Relaxed structures from a DFT study of S on C's site at the C core of the basal 30° Shockley partial in SiC (P63mc)

They can include metastable forms and reference structures, such as a clean host or a free molecule. Learned potentials proposed many of the starting structures, and made any amorphous part.

The defect in the dipole's cell (C447SSi448, charge +2), relaxed in r2SCAN:
896
Lattice="19.1785 -20.1684 -0.681 18.2296 20.1684 0.7312 0 0 12.3107" pbc="T T T"
Si 11.868 0.251 0.048
Si 17.158 0.306 0.036
Si 20.822 -2.201 0.137
C 15.399 -0.334 0.094
C 17.266 -17.957 0.191
Si 20.821 -17.331 0.192
C 20.88 -15.441 0.247
C 20.897 -5.354 0.245
Si 19.108 -4.732 0.233
C 19.054 -2.835 0.164
C 24.432 -2.8 0.187
Si 15.502 -2.23 0.199
Si 26.209 -2.137 0.198
C 15.549 -15.435 0.286
Si 19.104 -14.808 0.259
C 19.137 -12.913 0.291
C 24.493 -12.92 0.311
Si 15.582 -12.291 0.326
Si 20.918 -12.288 0.29
C 15.591 -10.405 0.327
C 20.929 -10.397 0.303
Si 17.368 -9.775 0.304
Si 22.709 -9.759 0.322
C 17.362 -7.881 0.287
C 22.705 -7.86 0.317
Si 15.584 -7.269 0.302
Si 20.918 -7.244 0.285
C 15.565 -5.38 0.277
Si 13.787 -4.774 0.315
Si 24.473 -4.695 0.279
C 13.75 -2.875 0.277
Si 10.245 -2.324 0.344
C 13.803 -12.905 0.366
Si 26.277 -12.293 0.351
C 10.255 -10.392 0.43
C 26.283 -10.398 0.381
Si 12.035 -9.78 0.379
Si 28.066 -9.762 0.448
C 12.031 -7.895 0.36
Si 10.251 -7.293 0.421
Si 26.282 -7.208 0.391
C 10.247 -5.416 0.426
C 26.28 -5.299 0.359
C 28.065 -7.854 0.476
Si 8.476 -4.791 0.498
Si 29.893 -4.697 0.543
C 8.485 -2.906 0.537
C 31.671 -5.35 0.596
C 29.938 -2.802 0.604
Si 4.99 -2.225 0.649
Si 8.643 0.235 0.583
C 3.216 -2.844 0.665
Si 31.751 -2.191 0.69
C 5.068 -0.327 0.745
C 31.878 -0.297 0.837
Si 3.314 0.312 0.774
Si 35.416 0.321 0.837
Si 30.141 0.344 0.911
C 8.789 2.128 0.941
C 3.414 2.203 0.867
Si 6.98 2.803 0.906
C 30.201 2.242 1.026
Si 33.735 2.845 0.961
C 7.07 4.695 0.985
Si 5.278 5.35 0.957
Si 12.659 2.891 1.119
Si 28.479 2.971 1.144
Si 10.682 5.318 1.095
Si 32.014 5.373 1.071
C 10.687 7.216 1.118
C 12.504 4.721 1.239
C 28.489 4.827 1.165
Si 26.71 5.42 1.243
C 26.707 7.297 1.234
Si 12.473 7.865 1.202
Si 28.487 7.902 1.175
C 12.463 9.756 1.214
Si 24.925 10.397 1.229
C 24.927 12.28 1.225
Si 12.471 12.927 1.247
C 24.999 2.252 1.317
C 23.183 4.753 1.324
Si 16.09 5.358 1.324
Si 21.409 5.374 1.344
C 16.053 7.249 1.283
C 21.384 7.265 1.311
Si 17.834 7.881 1.304
Si 23.155 7.897 1.286
C 17.818 9.767 1.293
C 23.148 9.776 1.267
Si 14.25 10.396 1.261
Si 19.598 10.401 1.293
C 14.252 12.292 1.281
C 19.602 12.293 1.3
Si 17.827 12.918 1.308
Si 23.156 12.906 1.271
C 17.851 14.806 1.339
C 23.171 14.792 1.302
Si 16.079 15.44 1.338
Si 21.406 15.43 1.337
Si 25.076 0.352 1.439
C 14.364 2.191 1.408
C 19.71 2.215 1.431
Si 17.932 2.839 1.428
Si 23.227 2.865 1.374
C 17.868 4.726 1.359
C 16.13 17.334 1.4
Si 17.918 17.964 1.416
C 23.343 -0.298 1.529
Si 19.815 0.319 1.539
C 17.999 19.859 1.494
C 18.062 -0.323 1.58
Si 14.469 0.285 1.605
C 19.925 -17.959 1.718
Si 18.159 -17.329 1.738
C 16.397 -2.849 1.739
C 21.731 -2.823 1.698
Si 18.158 -2.215 1.692
Si 23.504 -2.182 1.692
C 12.672 -0.38 1.706
C 18.211 -15.44 1.793
Si 16.441 -14.806 1.824
Si 21.778 -14.811 1.795
C 21.813 -12.914 1.827
Si 18.247 -12.291 1.835
Si 23.596 -12.287 1.848
C 18.258 -10.403 1.841
Si 20.036 -9.768 1.839
C 20.03 -7.872 1.826
Si 18.248 -7.257 1.819
C 18.227 -5.366 1.784
C 23.581 -5.334 1.821
Si 16.446 -4.748 1.798
Si 21.783 -4.718 1.778
C 27.206 -2.721 1.817
Si 12.843 -2.284 1.805
C 16.468 -12.914 1.856
Si 12.922 -12.278 1.916
C 12.926 -10.399 1.909
C 23.606 -10.393 1.868
Si 14.701 -9.777 1.869
Si 25.388 -9.754 1.912
C 14.695 -7.884 1.851
C 25.386 -7.846 1.919
Si 12.913 -7.278 1.887
Si 23.595 -7.228 1.861
C 12.895 -5.385 1.872
Si 11.112 -4.778 1.949
Si 27.19 -4.653 1.904
Si 9.363 -9.779 1.977
C 9.36 -7.901 1.965
Si 7.586 -7.282 2.024
Si 28.963 -7.22 2.033
C 7.595 -5.403 2.046
C 11.068 -2.838 1.959
C 28.974 -5.318 2.051
Si 5.833 -4.754 2.106
Si 7.656 -2.269 2.116
Si 29.051 -2.158 2.144
Si 32.579 -4.72 2.159
C 5.872 -2.856 2.163
C 32.63 -2.825 2.228
Si 2.342 -2.209 2.215
C 7.823 -0.368 2.193
Si 34.428 -2.2 2.266
C 2.416 -0.314 2.292
Si 0.66 0.319 2.315
Si 6.008 0.285 2.274
Si 27.635 0.55 2.349
C 34.518 -0.306 2.365
Si 32.759 0.329 2.402
C 6.106 2.177 2.434
Si 4.318 2.824 2.424
C 29.273 -0.294 2.455
C 32.842 2.219 2.496
Si 9.463 2.837 2.542
C 4.383 4.716 2.483
Si 7.952 5.349 2.55
Si 31.09 2.861 2.567
C 9.762 4.674 2.607
C 31.123 4.75 2.616
C 7.997 7.238 2.58
Si 9.786 7.86 2.648
C 27.619 2.368 2.707
Si 29.368 5.417 2.696
C 29.375 7.295 2.706
C 9.785 9.757 2.677
Si 11.567 10.399 2.744
Si 25.853 2.918 2.827
C 25.827 4.791 2.8
Si 13.416 5.344 2.799
Si 24.056 5.397 2.847
C 13.375 7.232 2.758
C 24.042 7.282 2.823
Si 15.16 7.874 2.81
Si 20.497 7.886 2.847
Si 25.818 7.902 2.779
C 15.143 9.76 2.806
C 20.485 9.771 2.831
C 25.814 9.777 2.761
Si 16.927 10.398 2.829
Si 22.262 10.402 2.811
C 11.568 12.301 2.771
C 16.93 12.292 2.842
C 22.266 12.291 2.813
Si 15.152 12.919 2.83
Si 20.494 12.915 2.84
S 11.575 2.123 2.878
C 22.358 2.229 2.932
Si 15.262 2.835 2.949
C 15.196 4.714 2.868
C 20.529 4.736 2.895
Si 18.753 5.364 2.891
C 18.721 7.256 2.851
C 15.176 14.808 2.862
C 20.515 14.802 2.871
Si 18.746 15.436 2.888
C 18.792 17.33 2.945
C 26.054 -0.247 2.992
Si 22.451 0.335 3.049
C 17.041 2.204 2.977
Si 20.584 2.848 2.955
C 15.407 -0.334 3.14
C 20.701 -0.312 3.096
Si 17.163 0.307 3.095
C 19.052 -2.835 3.244
Si 20.819 -2.201 3.217
C 17.266 -17.957 3.268
Si 20.823 -17.332 3.269
C 20.881 -15.442 3.325
Si 19.105 -14.809 3.337
C 20.896 -5.354 3.324
Si 19.107 -4.732 3.312
C 13.749 -2.882 3.343
C 24.448 -2.787 3.263
Si 15.501 -2.236 3.266
Si 26.237 -2.117 3.282
C 15.549 -15.435 3.363
C 13.804 -12.905 3.444
C 19.137 -12.914 3.369
C 24.493 -12.92 3.389
Si 15.582 -12.291 3.403
Si 20.918 -12.288 3.368
Si 26.277 -12.295 3.437
C 15.591 -10.406 3.402
C 20.929 -10.398 3.38
Si 17.368 -9.776 3.381
Si 22.709 -9.761 3.401
C 12.032 -7.896 3.438
C 17.363 -7.882 3.363
C 22.704 -7.862 3.396
Si 15.585 -7.271 3.38
Si 20.917 -7.245 3.364
C 15.567 -5.382 3.352
C 26.282 -5.299 3.435
Si 13.789 -4.78 3.391
Si 24.479 -4.689 3.357
Si 11.829 -0.05 3.362
C 10.255 -10.391 3.508
C 26.284 -10.399 3.46
Si 12.035 -9.781 3.455
Si 28.066 -9.762 3.526
Si 10.251 -7.297 3.49
Si 26.283 -7.208 3.468
C 10.245 -5.421 3.499
C 28.065 -7.855 3.553
Si 8.468 -4.807 3.588
Si 29.892 -4.698 3.626
C 8.462 -2.928 3.648
Si 10.214 -2.371 3.611
C 31.671 -5.35 3.674
C 3.217 -2.844 3.737
C 29.934 -2.803 3.694
Si 4.992 -2.225 3.72
Si 31.746 -2.186 3.774
C 5.079 -0.327 3.791
Si 8.581 0.244 3.832
Si 3.319 0.311 3.833
C 31.858 -0.293 3.933
Si 35.418 0.321 3.915
C 3.418 2.202 3.946
Si 30.1 0.352 4.006
Si 6.98 2.808 4.026
Si 33.735 2.845 4.039
Si 5.278 5.351 4.041
C 8.778 2.138 4.074
C 30.203 2.24 4.11
C 7.068 4.699 4.069
Si 32.015 5.373 4.148
C 10.206 -0.539 4.194
Si 28.474 2.927 4.23
C 28.485 4.802 4.246
Si 10.688 5.308 4.202
C 10.689 7.209 4.194
C 12.513 4.7 4.338
Si 26.712 5.414 4.321
C 26.708 7.294 4.311
Si 12.473 7.863 4.281
Si 28.486 7.904 4.253
C 12.463 9.754 4.292
C 23.149 9.777 4.345
Si 14.249 10.395 4.339
Si 24.926 10.397 4.307
C 24.928 12.281 4.302
Si 12.471 12.927 4.325
Si 23.156 12.907 4.347
C 24.999 2.261 4.391
Si 23.228 2.866 4.449
C 17.867 4.725 4.438
C 23.182 4.754 4.401
Si 16.089 5.356 4.41
Si 21.409 5.374 4.421
C 16.052 7.247 4.361
C 21.384 7.265 4.388
Si 17.833 7.881 4.383
Si 23.155 7.897 4.363
C 17.817 9.766 4.37
Si 19.598 10.401 4.371
C 14.251 12.292 4.359
C 19.602 12.293 4.378
Si 17.827 12.917 4.386
C 17.851 14.805 4.417
C 23.172 14.792 4.375
Si 16.079 15.44 4.416
Si 21.406 15.43 4.413
Si 25.115 0.37 4.499
C 14.395 2.181 4.515
C 19.707 2.214 4.509
Si 17.928 2.837 4.509
C 16.131 17.333 4.477
Si 17.918 17.964 4.494
C 23.364 -0.289 4.589
Si 19.805 0.318 4.619
C 18 19.859 4.573
C 18.045 -0.322 4.661
Si 14.565 0.273 4.684
Si 12.686 2.879 4.65
C 19.928 -17.961 4.796
Si 18.16 -17.33 4.816
C 16.386 -2.846 4.819
C 21.735 -2.82 4.773
Si 18.151 -2.214 4.77
Si 23.508 -2.174 4.764
C 12.879 -0.416 4.804
C 18.211 -15.44 4.871
Si 16.441 -14.807 4.903
Si 21.777 -14.809 4.875
C 16.467 -12.913 4.934
C 21.812 -12.913 4.906
Si 18.247 -12.291 4.913
Si 23.597 -12.289 4.928
C 18.257 -10.403 4.919
C 23.607 -10.395 4.946
Si 14.706 -9.783 4.947
Si 20.035 -9.769 4.917
C 14.706 -7.898 4.928
C 20.029 -7.872 4.904
Si 18.247 -7.257 4.897
Si 23.596 -7.228 4.937
C 18.224 -5.366 4.862
C 23.582 -5.334 4.895
Si 16.441 -4.747 4.877
Si 21.785 -4.717 4.854
C 27.197 -2.731 4.898
Si 12.89 -2.325 4.911
Si 12.922 -12.278 4.993
C 12.927 -10.399 4.987
Si 25.388 -9.754 4.991
C 9.363 -7.893 5.045
C 25.386 -7.846 4.997
Si 12.931 -7.298 4.966
C 12.93 -5.426 4.953
Si 11.153 -4.859 5.029
Si 27.187 -4.656 4.982
C 11.168 -3.025 5.035
Si 9.364 -9.776 5.056
Si 7.585 -7.285 5.105
Si 28.963 -7.222 5.111
C 7.587 -5.409 5.13
C 28.972 -5.321 5.129
Si 5.824 -4.761 5.186
Si 32.581 -4.721 5.236
C 5.84 -2.87 5.244
Si 7.594 -2.261 5.204
Si 29.021 -2.147 5.223
C 32.635 -2.828 5.303
Si 2.349 -2.21 5.293
Si 34.43 -2.2 5.342
C 7.615 -0.359 5.293
C 2.434 -0.314 5.368
C 34.525 -0.306 5.44
Si 0.668 0.317 5.392
Si 5.919 0.297 5.367
C 29.16 -0.263 5.516
Si 32.771 0.331 5.471
C 6.084 2.185 5.527
Si 4.312 2.833 5.509
C 32.846 2.22 5.573
Si 31.094 2.863 5.641
C 4.379 4.721 5.563
Si 7.987 5.319 5.633
Si 9.788 2.755 5.686
C 9.793 4.654 5.697
C 31.124 4.751 5.693
C 8.004 7.224 5.657
Si 9.787 7.856 5.728
C 27.59 2.372 5.78
Si 29.37 5.419 5.765
C 13.376 7.241 5.84
C 29.376 7.296 5.78
C 9.785 9.755 5.754
C 25.815 9.779 5.838
Si 11.567 10.398 5.822
C 11.568 12.301 5.849
C 10.249 -0.526 5.909
Si 25.838 2.928 5.901
C 25.821 4.798 5.879
Si 13.413 5.359 5.903
Si 24.053 5.401 5.924
C 18.722 7.256 5.928
C 24.041 7.284 5.9
Si 15.162 7.877 5.889
Si 20.498 7.887 5.925
Si 25.818 7.903 5.856
C 15.144 9.762 5.884
C 20.486 9.771 5.908
Si 16.928 10.399 5.907
Si 22.263 10.403 5.888
C 16.931 12.292 5.92
C 22.267 12.292 5.89
Si 15.152 12.918 5.908
Si 20.495 12.916 5.917
C 15.177 14.807 5.939
C 20.516 14.803 5.948
C 25.947 -0.285 6.048
C 11.646 2.144 5.981
C 22.362 2.229 6.009
Si 20.586 2.848 6.032
C 15.197 4.715 5.953
C 20.531 4.736 5.972
Si 18.755 5.364 5.969
Si 18.747 15.437 5.965
C 18.796 17.331 6.023
Si 22.462 0.335 6.117
Si 27.59 0.554 6.143
C 17.052 2.203 6.066
Si 15.278 2.828 6.062
C 20.71 -0.312 6.169
Si 11.875 0.241 6.236
Si 17.162 0.305 6.197
C 17.265 -17.958 6.346
Si 20.823 -17.332 6.349
C 19.054 -2.835 6.319
C 24.432 -2.8 6.342
Si 20.822 -2.201 6.292
C 15.406 -0.336 6.258
C 15.549 -15.435 6.441
C 20.881 -15.443 6.403
Si 19.105 -14.809 6.415
C 19.137 -12.914 6.447
Si 20.919 -12.289 6.447
C 17.363 -7.882 6.443
Si 20.918 -7.245 6.441
C 15.567 -5.382 6.433
C 20.897 -5.354 6.4
Si 19.108 -4.732 6.389
Si 24.473 -4.695 6.435
Si 15.504 -2.233 6.362
Si 26.209 -2.137 6.353
C 13.803 -12.905 6.522
C 24.498 -12.926 6.467
Si 15.582 -12.291 6.482
Si 26.282 -12.302 6.512
C 15.591 -10.406 6.483
C 20.93 -10.398 6.458
C 26.285 -10.402 6.537
Si 12.035 -9.781 6.535
Si 17.368 -9.776 6.459
Si 22.709 -9.76 6.478
C 12.032 -7.896 6.517
C 22.705 -7.86 6.473
Si 15.585 -7.27 6.459
Si 26.283 -7.208 6.547
C 26.28 -5.299 6.514
Si 13.788 -4.778 6.48
C 13.754 -2.883 6.454
Si 10.248 -2.336 6.509
C 10.255 -10.392 6.586
Si 28.066 -9.763 6.604
C 28.065 -7.855 6.631
Si 10.251 -7.296 6.579
C 10.247 -5.42 6.585
Si 8.476 -4.794 6.656
Si 29.893 -4.697 6.698
C 8.485 -2.91 6.694
Si 8.66 0.239 6.749
C 31.671 -5.35 6.751
C 3.216 -2.845 6.821
C 29.938 -2.801 6.759
Si 4.991 -2.225 6.807
Si 31.751 -2.191 6.845
C 5.07 -0.329 6.902
Si 3.316 0.311 6.931
C 31.878 -0.297 6.992
Si 35.416 0.321 6.992
C 3.416 2.201 7.027
Si 30.141 0.344 7.066
C 8.846 2.111 7.132
Si 7.037 2.79 7.088
Si 33.734 2.845 7.117
C 7.085 4.685 7.145
Si 5.291 5.342 7.116
C 30.2 2.242 7.181
Si 32.014 5.373 7.226
Si 28.479 2.971 7.299
C 28.489 4.827 7.32
Si 10.697 5.307 7.277
C 10.69 7.214 7.275
Si 28.486 7.901 7.33
C 12.5 4.685 7.414
Si 26.71 5.419 7.398
C 16.055 7.25 7.439
C 26.707 7.297 7.389
Si 12.471 7.867 7.362
Si 23.155 7.897 7.441
C 12.463 9.758 7.37
C 17.818 9.767 7.448
C 23.148 9.776 7.423
Si 14.249 10.397 7.417
Si 19.598 10.401 7.448
Si 24.926 10.396 7.386
C 14.252 12.293 7.437
C 24.927 12.279 7.382
Si 12.471 12.927 7.402
Si 23.156 12.906 7.427
C 24.999 2.252 7.472
Si 12.538 2.79 7.542
Si 23.228 2.865 7.529
C 17.871 4.727 7.516
C 23.183 4.753 7.479
Si 16.092 5.359 7.489
Si 21.409 5.374 7.499
C 21.384 7.265 7.466
Si 17.834 7.882 7.46
C 19.602 12.293 7.456
Si 17.827 12.918 7.464
C 17.851 14.806 7.494
C 23.172 14.791 7.458
Si 16.079 15.44 7.494
Si 21.406 15.43 7.493
Si 25.076 0.352 7.594
C 14.349 2.187 7.586
C 19.714 2.215 7.587
Si 17.936 2.839 7.59
C 16.13 17.334 7.555
Si 17.918 17.964 7.572
C 17.999 19.859 7.649
C 18.065 -0.324 7.738
C 23.343 -0.298 7.684
Si 19.816 0.319 7.696
Si 18.159 -2.215 7.849
Si 23.504 -2.182 7.847
Si 14.465 0.291 7.771
C 19.924 -17.96 7.873
Si 18.158 -17.329 7.893
C 18.21 -15.44 7.948
C 18.228 -5.367 7.94
Si 21.783 -4.719 7.933
C 16.4 -2.851 7.897
C 21.731 -2.823 7.854
C 12.671 -0.36 7.867
Si 16.441 -14.807 7.98
Si 21.782 -14.813 7.95
C 16.468 -12.914 8.011
C 21.815 -12.916 7.983
Si 18.247 -12.291 7.99
Si 23.599 -12.29 8.003
C 18.258 -10.403 7.997
C 23.607 -10.395 8.023
Si 14.701 -9.777 8.025
Si 20.036 -9.768 7.994
C 14.694 -7.884 8.006
C 20.03 -7.872 7.981
Si 12.913 -7.277 8.045
Si 18.249 -7.257 7.975
Si 23.596 -7.229 8.016
C 12.894 -5.387 8.031
C 23.581 -5.334 7.976
Si 16.447 -4.748 7.955
C 27.206 -2.721 7.972
Si 12.833 -2.251 7.978
Si 12.922 -12.279 8.071
C 12.926 -10.4 8.065
Si 9.363 -9.779 8.134
Si 25.389 -9.756 8.067
C 9.36 -7.901 8.123
C 25.386 -7.847 8.074
Si 11.114 -4.771 8.107
Si 27.19 -4.652 8.059
C 11.07 -2.837 8.117
Si 7.587 -7.281 8.181
Si 28.963 -7.22 8.188
C 7.596 -5.402 8.204
C 28.974 -5.317 8.206
Si 5.834 -4.754 8.262
Si 32.579 -4.72 8.315
C 5.874 -2.857 8.319
Si 7.659 -2.265 8.275
Si 29.051 -2.158 8.3
C 7.824 -0.369 8.349
C 32.63 -2.825 8.383
Si 2.341 -2.21 8.371
Si 34.428 -2.2 8.421
C 2.415 -0.314 8.446
Si 6.016 0.285 8.43
C 34.518 -0.306 8.52
Si 0.659 0.318 8.47
Si 27.635 0.55 8.504
C 29.273 -0.293 8.611
Si 32.759 0.329 8.557
C 6.12 2.174 8.593
Si 4.331 2.821 8.58
C 4.388 4.713 8.639
C 32.842 2.219 8.651
Si 31.09 2.86 8.722
Si 7.992 5.316 8.708
C 8.005 7.223 8.736
Si 9.773 2.732 8.765
C 9.789 4.646 8.773
C 31.123 4.749 8.771
Si 9.787 7.858 8.803
C 9.785 9.757 8.832
C 27.619 2.368 8.862
Si 29.368 5.417 8.851
C 13.376 7.237 8.913
C 29.375 7.295 8.861
Si 25.817 7.902 8.935
C 25.814 9.776 8.916
Si 11.566 10.401 8.899
C 11.567 12.303 8.926
Si 25.853 2.918 8.982
C 15.196 4.716 9.023
C 25.827 4.791 8.955
Si 13.405 5.343 8.952
Si 18.756 5.365 9.047
Si 24.056 5.397 9.002
C 18.723 7.257 9.006
C 24.042 7.282 8.978
Si 15.159 7.876 8.965
Si 20.498 7.887 9.002
C 15.144 9.763 8.961
C 20.486 9.771 8.986
Si 16.928 10.399 8.984
Si 22.263 10.402 8.966
C 16.931 12.293 8.998
C 22.266 12.291 8.968
Si 15.152 12.919 8.985
Si 20.494 12.915 8.995
C 15.176 14.809 9.017
C 20.514 14.802 9.026
Si 18.746 15.436 9.043
C 26.054 -0.247 9.147
C 11.603 2.13 9.05
C 17.045 2.205 9.134
C 22.36 2.229 9.088
Si 15.257 2.828 9.109
Si 20.587 2.848 9.11
C 20.531 4.736 9.051
C 18.792 17.33 9.1
Si 22.451 0.335 9.205
C 15.41 -0.338 9.297
C 20.703 -0.313 9.252
Si 17.16 0.307 9.251
C 17.265 -17.957 9.423
Si 20.823 -17.332 9.422
C 19.054 -2.836 9.4
C 24.448 -2.787 9.419
Si 15.499 -2.231 9.422
Si 20.82 -2.201 9.373
Si 26.237 -2.117 9.437
C 15.549 -15.435 9.518
C 20.881 -15.442 9.479
Si 19.105 -14.809 9.491
C 19.137 -12.914 9.524
C 24.495 -12.922 9.544
Si 20.919 -12.288 9.523
C 20.929 -10.398 9.535
Si 17.367 -9.775 9.536
C 17.362 -7.881 9.519
Si 15.584 -7.268 9.535
Si 20.917 -7.245 9.519
C 15.565 -5.379 9.507
C 20.897 -5.354 9.479
Si 13.786 -4.769 9.547
Si 19.108 -4.733 9.468
Si 24.479 -4.689 9.512
C 13.747 -2.872 9.499
Si 11.793 0.245 9.462
C 13.804 -12.905 9.599
Si 15.582 -12.291 9.558
Si 26.281 -12.3 9.587
C 15.591 -10.405 9.558
C 26.285 -10.401 9.614
Si 12.035 -9.78 9.61
Si 22.709 -9.761 9.555
C 12.031 -7.896 9.594
C 22.704 -7.862 9.551
Si 10.251 -7.293 9.646
Si 26.283 -7.208 9.623
C 26.282 -5.299 9.59
C 10.255 -10.391 9.664
Si 28.066 -9.762 9.68
C 28.065 -7.854 9.708
C 10.247 -5.418 9.654
Si 8.474 -4.796 9.743
C 31.671 -5.35 9.83
Si 29.892 -4.698 9.781
C 8.474 -2.917 9.804
C 29.934 -2.803 9.849
Si 10.227 -2.323 9.761
C 3.217 -2.844 9.892
Si 4.992 -2.225 9.874
Si 31.746 -2.186 9.93
C 5.076 -0.328 9.943
Si 3.318 0.311 9.986
Si 8.588 0.258 9.992
C 31.858 -0.293 10.088
Si 35.418 0.321 10.07
C 3.417 2.201 10.096
Si 30.1 0.352 10.161
C 8.806 2.14 10.23
Si 7.021 2.807 10.166
Si 33.735 2.845 10.194
C 7.075 4.697 10.223
Si 5.287 5.348 10.192
C 10.216 -0.504 10.321
C 30.203 2.24 10.266
Si 10.697 5.31 10.339
Si 32.015 5.373 10.303
Si 28.474 2.927 10.386
C 28.485 4.802 10.402
C 10.689 7.216 10.35
Si 12.471 7.868 10.431
Si 28.486 7.904 10.408
C 12.463 9.759 10.446
C 24.999 2.261 10.547
Si 12.547 2.803 10.544
C 12.504 4.693 10.478
Si 26.712 5.414 10.476
C 16.054 7.249 10.515
C 21.384 7.266 10.544
C 26.708 7.294 10.467
Si 17.834 7.882 10.537
Si 23.155 7.897 10.519
C 17.818 9.767 10.526
C 23.149 9.777 10.5
Si 14.249 10.397 10.493
Si 19.598 10.401 10.526
Si 24.926 10.398 10.462
C 14.252 12.293 10.514
C 19.602 12.293 10.534
C 24.927 12.281 10.458
Si 12.471 12.927 10.48
Si 17.827 12.918 10.542
Si 23.156 12.907 10.502
C 23.172 14.792 10.53
C 14.362 2.191 10.649
Si 23.229 2.866 10.604
C 17.87 4.726 10.592
C 23.183 4.754 10.557
Si 16.09 5.358 10.557
Si 21.41 5.375 10.577
C 17.851 14.805 10.573
Si 16.079 15.44 10.571
Si 21.406 15.43 10.568
C 16.13 17.334 10.632
Si 17.918 17.964 10.65
C 23.364 -0.289 10.745
Si 25.115 0.37 10.655
C 19.711 2.214 10.664
Si 17.933 2.837 10.659
C 18 19.859 10.728
C 18.045 -0.323 10.816
Si 14.545 0.291 10.824
Si 19.806 0.318 10.774
C 19.927 -17.96 10.95
C 21.735 -2.82 10.929
Si 18.151 -2.214 10.925
Si 23.509 -2.174 10.92
C 12.853 -0.371 10.92
Si 18.159 -17.33 10.971
C 18.211 -15.44 11.026
Si 21.776 -14.808 11.027
C 18.224 -5.366 11.018
Si 16.441 -4.745 11.031
Si 21.786 -4.717 11.01
C 16.388 -2.846 10.973
Si 12.877 -2.274 11.044
Si 16.441 -14.807 11.058
C 16.467 -12.913 11.089
C 21.812 -12.912 11.06
Si 12.922 -12.278 11.148
Si 18.247 -12.291 11.068
Si 23.596 -12.288 11.08
C 12.927 -10.398 11.142
C 18.257 -10.402 11.074
C 23.606 -10.394 11.101
Si 14.706 -9.782 11.102
Si 20.035 -9.768 11.072
Si 25.388 -9.753 11.143
C 14.705 -7.896 11.084
C 20.029 -7.872 11.059
Si 12.929 -7.295 11.12
Si 18.247 -7.256 11.052
Si 23.596 -7.228 11.092
C 12.927 -5.423 11.105
C 23.583 -5.334 11.05
Si 27.187 -4.656 11.137
C 27.197 -2.731 11.053
Si 9.364 -9.775 11.211
C 9.363 -7.892 11.2
C 25.386 -7.845 11.151
Si 11.153 -4.844 11.18
C 11.167 -3.008 11.186
Si 7.586 -7.282 11.259
Si 28.963 -7.221 11.266
C 7.588 -5.405 11.283
C 28.972 -5.321 11.285
Si 5.824 -4.759 11.34
Si 32.581 -4.721 11.391
C 5.84 -2.87 11.398
Si 7.594 -2.258 11.353
Si 2.349 -2.21 11.448
Si 29.021 -2.147 11.379
C 7.605 -0.357 11.445
C 32.635 -2.828 11.458
Si 34.431 -2.2 11.498
C 2.434 -0.313 11.523
Si 0.667 0.317 11.547
Si 5.913 0.299 11.517
C 34.525 -0.307 11.595
Si 32.771 0.331 11.626
C 29.16 -0.263 11.672
C 6.078 2.189 11.661
C 32.846 2.22 11.729
Si 4.308 2.835 11.654
C 4.377 4.723 11.714
Si 9.778 2.759 11.81
Si 31.094 2.863 11.796
C 9.79 4.66 11.845
C 31.124 4.751 11.848
Si 7.985 5.324 11.78
C 8.003 7.227 11.814
C 27.591 2.372 11.935
Si 29.37 5.419 11.921
C 29.376 7.296 11.935
Si 9.786 7.86 11.878
C 9.785 9.758 11.91
C 25.821 4.798 12.035
Si 13.413 5.364 12.005
C 13.377 7.246 11.987
Si 15.162 7.879 12.041
Si 25.818 7.903 12.011
C 15.144 9.764 12.039
C 25.815 9.779 11.993
Si 11.567 10.399 11.976
Si 22.263 10.403 12.044
C 11.568 12.301 12.004
C 22.267 12.292 12.045
C 10.238 -0.507 12.062
C 11.635 2.155 12.082
Si 25.838 2.928 12.057
C 15.195 4.718 12.099
C 20.531 4.736 12.128
Si 18.755 5.364 12.123
Si 24.053 5.401 12.08
C 18.722 7.256 12.083
C 24.041 7.284 12.056
Si 20.498 7.887 12.08
C 20.486 9.772 12.064
Si 16.928 10.4 12.062
C 16.931 12.293 12.075
Si 15.152 12.919 12.063
Si 20.494 12.916 12.073
C 15.177 14.808 12.095
C 20.516 14.803 12.103
Si 18.747 15.437 12.121
C 25.948 -0.285 12.204
C 17.051 2.204 12.211
C 22.362 2.229 12.165
Si 15.277 2.83 12.162
Si 20.587 2.848 12.187
C 18.795 17.331 12.178
C 20.71 -0.312 12.325
Si 22.462 0.335 12.272
Si 27.59 0.554 12.298
